Relaxed crystal structures

Ho3HgN (Cmcm), relaxed in r2SCAN:
{"group": "Cmcm", "cell": {"a": 3.568, "b": 12.675, "c": 9.554}, "sites": [["Ho", "4c", 0, 0.0484, 0.25], ["Ho", "8f", 0, 0.3772, 0.0502], ["Hg", "4c", 0, 0.7465, 0.25], ["N", "4a", 0, 0, 0]]}

Ho3InNF (P4/mmm), relaxed in r2SCAN:
{"group": "P4/mmm", "cell": {"a": 4.663, "c": 5.4}, "sites": [["In", "1a", 0, 0, 0], ["N", "1d", 0.5, 0.5, 0.5], ["Ho", "1c", 0.5, 0.5, 0], ["Ho", "2e", 0, 0.5, 0.5], ["F", "1b", 0, 0, 0.5]]}

Ca3HgN (Cmcm), relaxed in r2SCAN:
{"group": "Cmcm", "cell": {"a": 3.624, "b": 13.498, "c": 9.727}, "sites": [["Ca", "4c", 0, 0.0403, 0.25], ["Ca", "8f", 0, 0.3828, 0.0367], ["Hg", "4c", 0, 0.7445, 0.25], ["N", "4a", 0, 0, 0]]}

SrCa3N (R3m), relaxed in r2SCAN:
{"group": "R3m", "cell": {"a": 3.752, "c": 39.446}, "sites": [["N", "3a", 0, 0, 0], ["Ca", "3a", 0, 0, 0.6359], ["Ca", "3a", 0, 0, 0.3639], ["Ca", "3a", 0, 0, 0.1213], ["Sr", "3a", 0, 0, 0.8749]]}

Ba3MgN (P63/mmc), relaxed in r2SCAN:
{"group": "P6_3/mmc", "cell": {"a": 8.114, "c": 6.871}, "sites": [["Ba", "6h", 0.1489, 0.2978, 0.25], ["Mg", "2d", "1/3", "2/3", 0.75], ["N", "2a", 0, 0, 0]]}

Ba3CdN (P63/mmc), relaxed in r2SCAN:
{"group": "P6_3/mmc", "cell": {"a": 7.915, "c": 6.81}, "sites": [["Ba", "6h", 0.1529, 0.3058, 0.25], ["Cd", "2d", "1/3", "2/3", 0.75], ["N", "2a", 0, 0, 0]]}

Ba3CdN (Cmcm), relaxed in r2SCAN:
{"group": "Cmcm", "cell": {"a": 4.081, "b": 15.322, "c": 11.272}, "sites": [["Ba", "4c", 0, 0.0453, 0.25], ["Ba", "8f", 0, 0.3823, 0.0379], ["Cd", "4c", 0, 0.7467, 0.25], ["N", "4a", 0, 0, 0]]}

Ca3MgN (P21/m), relaxed in r2SCAN:
{"group": "P2_1/m", "cell": {"a": 7.313, "b": 3.606, "c": 10.456, "beta": 108.9}, "sites": [["N", "2e", 0.9512, 0.25, 0.1386], ["Ca", "2e", 0.8354, 0.25, 0.8882], ["Ca", "2e", 0.0896, 0.25, 0.3741], ["Ca", "2e", 0.2698, 0.25, 0.8522], ["Mg", "2e", 0.5627, 0.25, 0.3852]]}
